Relaxed structures: amorphous Ga36In32Zn32 oxide

A learned potential made each cell by melting and quenching, and DFT then relaxed it at 0 K.

A cell of the glass, with its volume free (Ga16In14O59Zn14), relaxed in r2SCAN+rVV10:
103
Lattice="10.9709 0 0 0 10.9709 0 0 0 10.9709" pbc="T T T"
O 2.936 3.816 0.001
O 1.556 6.672 0.037
O 8.264 1.979 0.103
O 3.573 9.033 0.101
Zn 6.248 2.173 0.218
O 4.893 6.165 0.347
O 1.8 1.085 0.381
Ga 3.32 2.116 0.626
Ga 8.088 0.032 0.68
O 0.824 9.263 0.83
O 6.596 3.911 0.942
O 6.227 0.308 1.036
Ga 2.299 8.165 1.066
O 7.841 9.044 1.193
In 0.123 5.567 1.361
In 3.447 5.254 1.529
O 9.557 0.1 1.738
Zn 8.35 3.372 1.674
In 0.611 0.231 1.815
O 4.087 1.931 2.25
O 2.913 7.151 2.431
O 9.813 4.288 2.492
O 1.626 4.677 2.587
O 10.307 7.03 2.643
O 7.646 1.788 2.799
Ga 7.613 8.778 2.945
In 5.498 0.531 3.038
O 5.967 9.478 3.347
O 10.891 1.523 3.428
O 1.324 10.077 3.396
Ga 9.145 0.783 3.482
O 4.278 4.837 3.548
O 7.4 4.544 3.841
O 7.485 7.178 3.809
In 10.911 8.574 3.819
Zn 3.969 2.931 3.995
In 0.586 3.4 4.042
In 9.134 5.826 3.978
O 8.925 9.817 3.998
In 2.632 6.237 4.288
Ga 7.258 2.826 4.363
In 5.938 5.887 4.396
O 4.029 10.617 4.471
Ga 2.292 0.103 4.66
O 5.644 1.911 4.662
O 2.388 1.986 4.664
O 4.477 7.332 4.972
Ga 5.033 9.176 4.985
O 1.35 7.63 5.139
O 8.606 1.55 5.151
O 10.137 4.558 5.303
O 1.977 4.59 5.401
O 9.612 7.725 5.463
Ga 8.451 9.135 5.878
O 6.717 9.968 5.876
O 1.562 10.36 6.224
O 7.188 3.224 6.349
Zn 0.054 0.642 6.437
O 0.292 2.467 6.399
Zn 9.34 3.077 6.42
In 6.929 1.144 6.486
Zn 2.239 2.887 6.531
O 6.22 5.901 6.56
Zn 0.578 5.025 6.68
In 0.28 8.265 6.814
O 9.94 10.059 6.768
Zn 4.657 6.986 6.975
O 4.521 9.002 6.981
O 3.881 2.831 7.494
Ga 6.868 4.53 7.597
Zn 2.808 9.688 7.622
O 10.947 6.44 7.807
O 7.922 8.943 7.827
O 8.698 1.307 7.894
Ga 6.112 9.572 7.855
O 5.714 0.447 7.992
O 8.7 4.266 8.189
O 1.859 4.611 8.306
Ga 4.242 1.408 8.54
Ga 9.108 10.531 8.451
O 2.717 0.356 8.647
Zn 3.839 4.473 8.625
O 3.791 6.492 8.576
O 1.502 8.506 8.599
Zn 1.808 6.506 8.972
O 5.788 4.188 9.073
In 9.517 5.931 9.216
O 0.323 2.304 9.278
O 10.793 10.538 9.42
In 9.284 2.649 9.464
Ga 1.209 0.772 9.591
O 5.759 8.926 9.596
O 8.061 10.405 9.935
Zn 1.212 3.875 9.961
O 7.548 6.279 9.952
O 9.79 7.838 9.996
Zn 4.401 7.572 10.067
Ga 0.317 8.848 10.074
In 7.734 8.333 10.231
O 4.589 1.461 10.366
O 10.405 4.576 10.557
Ga 6.257 5.151 10.632
Zn 5.004 10.276 10.916

A cell of the glass, with its volume free (Ga16In14O59Zn14), relaxed in r2SCAN+rVV10:
103
Lattice="10.8114 0 0 0 10.8114 0 0 0 10.8114" pbc="T T T"
O 10.504 2.377 0.087
O 3.629 1.498 0.216
Ga 3.706 8.589 0.254
O 8.181 10.641 0.302
Zn 1.321 5.416 0.424
O 0.21 9.89 0.444
O 5.135 9.666 0.721
O 10.277 5.463 0.929
O 5.564 4.19 1.152
Zn 4.373 5.711 1.26
Zn 9.48 9.487 1.446
Zn 4.606 2.512 1.5
O 2.488 8.445 1.596
Zn 1.568 10.166 1.62
O 7.801 5.869 1.697
In 6.818 7.933 1.732
O 8.288 2.611 1.756
In 10.252 3.367 1.855
In 7.54 0.699 2.22
O 2.604 5.613 2.169
Ga 9.628 6.365 2.534
O 2.801 0.238 2.616
In 7.193 4.146 2.628
O 5.185 7.042 2.584
O 8.818 8.06 2.631
Zn 4.75 10.36 2.61
O 5.634 1.359 2.825
Ga 2.122 7.235 2.893
O 6.719 9.655 2.964
O 9.274 10.687 3.148
O 3.736 3.035 3.219
O 0.639 2.349 3.274
O 0.351 7.123 3.341
Ga 2.373 1.821 3.361
O 9.575 4.723 3.463
Zn 3.301 4.784 3.826
O 6.319 3.578 4.348
O 4.398 9.689 4.381
In 8.193 9.26 4.473
In 10.453 0.832 4.639
Ga 5.048 2.068 4.556
O 2.67 7.576 4.633
In 4.942 7.714 4.551
O 1.002 9.97 4.713
O 9.067 2.407 4.782
O 3.089 1.299 5.09
O 4.558 5.729 5.126
Ga 2.805 10.17 5.106
In 10.528 3.854 5.165
O 1.863 4.437 5.203
In 0.375 8.028 5.24
O 9.163 7.791 5.652
O 5.993 0.957 5.829
O 6.578 8.529 5.76
Ga 5.887 4.568 5.874
Zn 7.779 1.737 5.967
O 9.028 10.722 5.99
O 0.747 2.059 6.101
O 4.39 3.259 6.065
Zn 2.768 6.086 6.081
Ga 2.489 2.915 6.222
O 7.125 5.763 6.607
O 1.04 6.831 6.785
O 3.302 9.532 6.828
In 5.51 9.994 6.989
O 6.974 3.223 7.092
Ga 7.86 7.526 7.102
O 9.961 4.128 7.236
Zn 5.282 2.276 7.558
Ga 9.84 10.293 7.621
Ga 8.13 4.551 7.789
O 0.818 9.739 7.763
O 3.665 6.534 7.878
Zn 0.231 2.484 7.983
O 2.086 3.535 7.964
Zn 10.749 5.768 8.043
O 4.229 0.732 8.18
O 8.802 8.916 8.214
Ga 2.532 10.665 8.209
O 6.263 8.167 8.316
O 8.883 6.265 8.404
In 1.922 7.949 8.363
O 9.746 1.058 8.642
O 6.667 10.713 8.712
Zn 2.859 5.092 8.925
Ga 5.214 6.805 8.929
O 4.597 3.426 9.032
O 1.689 1.279 9.062
O 6.383 5.553 9.528
O 1.198 6.312 9.451
O 8.135 3.856 9.634
O 2.945 9.34 9.555
Ga 7.588 9.334 9.551
Ga 2.932 2.612 9.676
In 5.177 0.446 10.098
Ga 6.075 3.802 10.12
In 8.514 1.846 10.243
Zn 0.315 0.656 10.256
In 8.392 5.923 10.434
O 6.447 2.005 10.645
O 4.268 6.939 10.552
O 2.613 4.165 10.66
O 7.823 7.961 10.757

A cell of the glass, with its volume free (Ga16In14O59Zn14), relaxed in r2SCAN+rVV10:
103
Lattice="10.9017 0 0 0 10.9017 0 0 0 10.9017" pbc="T T T"
O 1.288 0.726 0.303
O 2.761 4.548 0.426
Ga 4.542 8.074 0.459
Ga 7.766 6.703 0.561
O 9.439 5.851 0.902
Zn 1.62 7.682 0.904
In 10.749 10.37 0.937
In 3.067 0.083 1.104
O 8.981 1.979 1.125
O 5.677 3.113 1.237
In 4.768 4.858 1.153
O 6.302 0.651 1.422
In 9.798 3.809 1.357
O 4.449 9.524 1.514
O 8.724 9.982 1.5
O 0.826 3.026 1.837
O 4.692 6.783 1.771
O 1.691 9.372 1.816
O 1.254 6.425 2.277
O 7.404 7.403 2.255
Ga 5.294 1.863 2.543
Ga 10.306 6.387 2.49
In 8.043 0.863 2.631
In 1.982 4.518 2.698
Ga 8.441 8.785 2.865
O 3.795 0.886 3.022
O 10.879 0.061 3.172
O 3.972 4.328 3.155
O 10.092 8.03 3.185
O 10.073 4.765 3.266
Zn 5.845 7.005 3.376
Zn 0.349 1.908 3.493
Zn 4.342 9.921 3.461
In 0.978 9.134 3.697
O 6.567 2.052 3.864
O 7.984 10.075 4.078
O 9.241 1.855 4.252
O 1.348 3.391 4.445
O 5.383 8.612 4.463
O 6.019 5.692 4.814
O 2.851 9.296 4.781
Ga 4.367 4.894 4.886
Ga 7.798 2.744 5.068
Zn 9.802 0.111 5.162
In 10.57 4.484 5.302
O 3.289 6.335 5.418
O 8.506 4.357 5.531
O 0.042 9.309 5.546
Zn 2.427 2.352 5.681
Ga 3.994 8.022 5.747
O 8.276 7.537 5.764
In 7.032 9.249 5.776
O 0.282 6.395 5.939
O 0.664 1.122 5.971
O 4.094 3.416 5.976
Ga 10.06 7.818 6.273
Zn 5.148 1.645 6.515
In 7.369 5.778 6.486
In 1.842 10.232 6.454
O 7.017 2.267 6.664
O 3.292 0.88 6.763
O 8.676 10.445 6.768
O 5.991 10.717 6.842
Zn 1.955 6.383 6.972
O 0.264 3.795 7.14
O 5.381 7.997 7.073
O 2.524 8.315 7.412
Ga 7.67 0.852 7.649
Ga 0.316 2.003 7.593
Zn 4.281 3.958 7.891
O 5.977 5.087 7.988
O 9.992 8.318 8.014
O 9.466 1.658 8.158
O 3.273 5.571 8.289
Zn 10.024 10.25 8.321
O 8.598 5.489 8.405
O 1.058 10.479 8.359
O 4.853 2.211 8.537
Zn 4.905 6.699 8.536
In 5.37 9.627 8.524
O 1.812 2.309 8.714
Zn 10.321 4.614 8.658
Ga 3.271 1.161 8.778
Ga 2.014 9.039 9.169
O 6.87 0.082 9.34
Ga 7.258 4.579 9.281
O 0.457 6.102 9.339
O 3.55 10.253 9.335
Ga 10.137 7.46 9.607
O 7.542 2.813 9.729
Zn 2.248 5.785 9.922
O 5.631 8.02 9.871
O 9.554 0.033 10.121
Ga 9.209 1.901 10.071
O 10.469 3.345 10.224
O 2.943 7.68 10.373
O 8.511 7.973 10.379
O 0.488 8.652 10.445
In 5.861 1.746 10.499
Zn 7.949 9.858 10.578
O 3.691 1.65 10.745
In 1.665 2.722 10.786
O 6.598 5.438 10.827

A cell of the glass, with its volume free (Ga16In14O59Zn14), relaxed in r2SCAN+rVV10:
103
Lattice="11.0941 0 0 0 11.0941 0 0 0 11.0941" pbc="T T T"
O 8.678 3.641 0.119
In 0.214 7.751 0.057
O 9.376 6.747 0.203
O 2.322 3.162 0.367
O 0.811 9.841 0.378
O 4.038 5.893 0.547
Zn 7.868 10.407 0.526
Zn 5.018 1.388 0.724
O 9.61 0.565 0.873
O 1.168 6.054 0.922
O 3.551 0.059 1.037
O 6.761 0.755 1.014
In 1.791 1.141 0.953
In 5.518 7.473 0.951
Ga 2.588 4.849 1.076
O 7.041 6.113 1.285
In 8.219 2.114 1.433
O 5.062 3.333 1.351
O 7.503 9.019 1.803
In 8.678 7.332 2.064
O 10.773 7.721 2.498
Zn 10.312 0.229 2.598
O 0.837 1.397 2.732
O 7.687 3.769 2.686
Ga 0.593 6.036 2.692
O 4.976 8.482 2.683
Zn 3.865 10.136 2.685
Ga 5.822 4.089 2.792
O 2.242 4.531 2.844
O 10.577 4.606 3.153
Zn 0.92 3.213 3.288
Ga 6.468 9.402 3.342
O 8.702 1.2 3.389
Ga 8.862 4.677 3.75
O 5.446 10.89 3.801
O 8.347 6.411 3.949
O 2.444 9.943 3.946
O 5.083 5.275 3.987
O 5.857 2.688 4.158
O 10.665 10.388 4.24
Zn 3.176 5.504 4.268
O 1.495 6.582 4.268
In 0.736 8.635 4.308
Ga 7.587 2.151 4.465
O 7.781 9.12 4.64
Zn 0.706 0.749 5.016
O 0.973 2.832 5.195
O 8.605 3.552 5.241
Ga 8.566 7.595 5.371
Ga 5.526 0.406 5.548
In 8.962 10.781 5.453
In 5.281 3.933 5.727
O 10.373 7.783 5.675
Ga 3.015 9.987 5.728
Zn 0.38 6.108 5.847
O 7.271 0.925 5.858
Ga 10.369 3.026 5.984
O 3.281 4.461 6.01
O 10.189 1.251 6.2
O 1.919 8.632 6.192
O 2.13 0.449 6.327
Zn 2.609 2.578 6.265
O 4.64 1.875 6.394
O 4.719 10.036 6.444
O 10.315 4.734 6.65
O 7.949 6.897 6.958
Zn 8.349 4.924 7.056
O 6.39 4.743 7.203
O 8.634 9.977 7.315
Zn 3.068 5.576 7.575
O 1.283 6.246 7.553
In 1.023 8.332 7.988
O 4.403 6.994 8.091
O 2.535 2.193 8.196
Ga 6.189 6.344 8.203
Ga 1.765 0.422 8.272
In 4.59 1.241 8.397
O 0.385 10.311 8.383
In 8.669 8.28 8.528
Ga 8.014 0.111 8.566
Zn 10.831 5.54 8.578
In 5.046 9.191 8.564
O 6.202 11.023 8.648
O 3.339 10.608 8.925
O 8.885 4.905 8.989
O 10.481 7.512 9.043
O 6.707 7.985 9
O 9.143 1.479 9.124
O 0.16 3.797 9.364
O 3.123 4.696 9.369
Ga 1.868 3.201 9.636
Ga 9.508 3.217 9.605
O 6.4 5.458 9.873
Zn 3.433 6.818 9.94
O 1.94 7.992 9.867
O 8.69 9.966 9.943
O 1.131 1.241 10.072
O 5.001 2.237 10.053
In 10.565 11 10.181
In 4.924 4.2 10.515
O 4.491 8.581 10.612
Zn 2.781 9.674 10.724
Ga 8.07 5.428 10.803

A cell of the glass, with its volume free (Ga15In15O59Zn14), relaxed in r2SCAN+rVV10:
103
Lattice="10.9569 0 0 0 10.9569 0 0 0 10.9569" pbc="T T T"
O 6.997 1.877 0.028
Zn 8.687 9.156 0.144
O 0.623 4.058 0.217
O 8.836 4.227 0.229
In 4.085 5.923 0.442
Ga 5.746 3.14 0.536
O 2.538 9.025 0.579
O 5.359 7.54 0.703
O 6.001 4.946 0.766
O 10.336 1.272 0.954
O 1.985 6.604 1.039
Ga 6.207 0.499 1.128
In 3.389 10.731 1.255
O 3.104 4.335 1.417
O 7.823 10.591 1.427
O 2.423 1.621 1.479
O 8.43 7.895 1.603
Ga 1.248 4.979 1.748
Zn 6.711 6.83 1.961
O 5.362 2.192 2.057
O 10.499 5.598 2.245
Ga 2.115 8.153 2.203
Zn 8.902 4.371 2.278
O 0.252 8.488 2.272
Zn 9.016 0.772 2.447
Zn 0.587 1.964 2.373
O 5.157 10.456 2.409
Ga 9.83 7.258 2.617
In 3.553 2.89 2.895
Zn 7.532 9.401 2.973
O 8.919 2.577 3.111
O 7.595 5.484 3.132
O 2.378 9.916 3.144
O 1.259 3.628 3.174
Ga 0.258 9.933 3.436
O 6.427 7.982 3.629
O 2.791 7.21 3.706
O 9.324 10.17 3.691
O 0.648 0.753 3.879
Ga 5.137 0.155 4.131
O 3.677 1.309 4.313
O 9.516 7.374 4.436
O 6.916 0.408 4.453
O 3.557 4.176 4.611
Ga 2.241 0.169 4.705
In 4.602 7.847 4.65
In 7.763 2.211 4.77
In 7.611 6.594 4.917
O 0.609 9.164 5.146
In 1.541 3.927 5.2
O 4.753 9.79 5.379
In 1.569 7.414 5.452
In 9.462 9.161 5.607
Ga 4.964 4.551 5.703
O 5.628 6.272 5.669
O 6.536 3.581 5.754
O 1.046 2.354 6.35
O 0.881 5.625 6.308
O 7.56 8.548 6.292
O 3.367 7.545 6.491
O 2.36 10.808 6.499
O 8.929 2.281 6.57
O 8.589 5.875 6.729
Zn 6.215 9.914 6.698
O 9.941 10.521 7.204
In 7.982 4 7.309
O 4.183 4.618 7.426
O 10.102 7.894 7.443
Zn 3.296 9.364 7.362
Ga 10.388 6.024 7.556
O 6.98 0.45 7.708
In 2.43 1.467 7.746
Ga 8.725 0.818 7.783
Zn 4.658 6.699 7.78
Zn 10.898 2.785 7.873
O 4.47 1.654 7.964
In 7.996 7.741 8.208
O 4.974 9.354 8.296
Ga 10.878 9.358 8.309
O 9.903 4.325 8.396
Zn 2.302 5.163 8.407
Ga 4.968 3.317 8.521
O 1.674 8.946 8.451
O 1.841 3.343 8.679
O 6.258 6.728 8.834
O 6.726 3.799 8.895
Zn 5.502 0.283 8.97
O 0.639 6.142 9.14
O 9.78 1.555 9.195
O 3.407 6.428 9.448
O 7.515 9.179 9.624
O 1.69 0.913 9.749
O 9.016 6.488 9.741
In 1.811 7.713 10.09
Zn 5.663 8.61 10.051
O 10.424 9.694 10.115
Ga 10.29 5.055 10.187
In 7.278 5.454 10.184
Ga 0.007 0.492 10.334
O 4.332 3.319 10.262
In 2.299 2.834 10.687
Zn 8.848 2.329 10.833
O 4.994 10.858 10.781
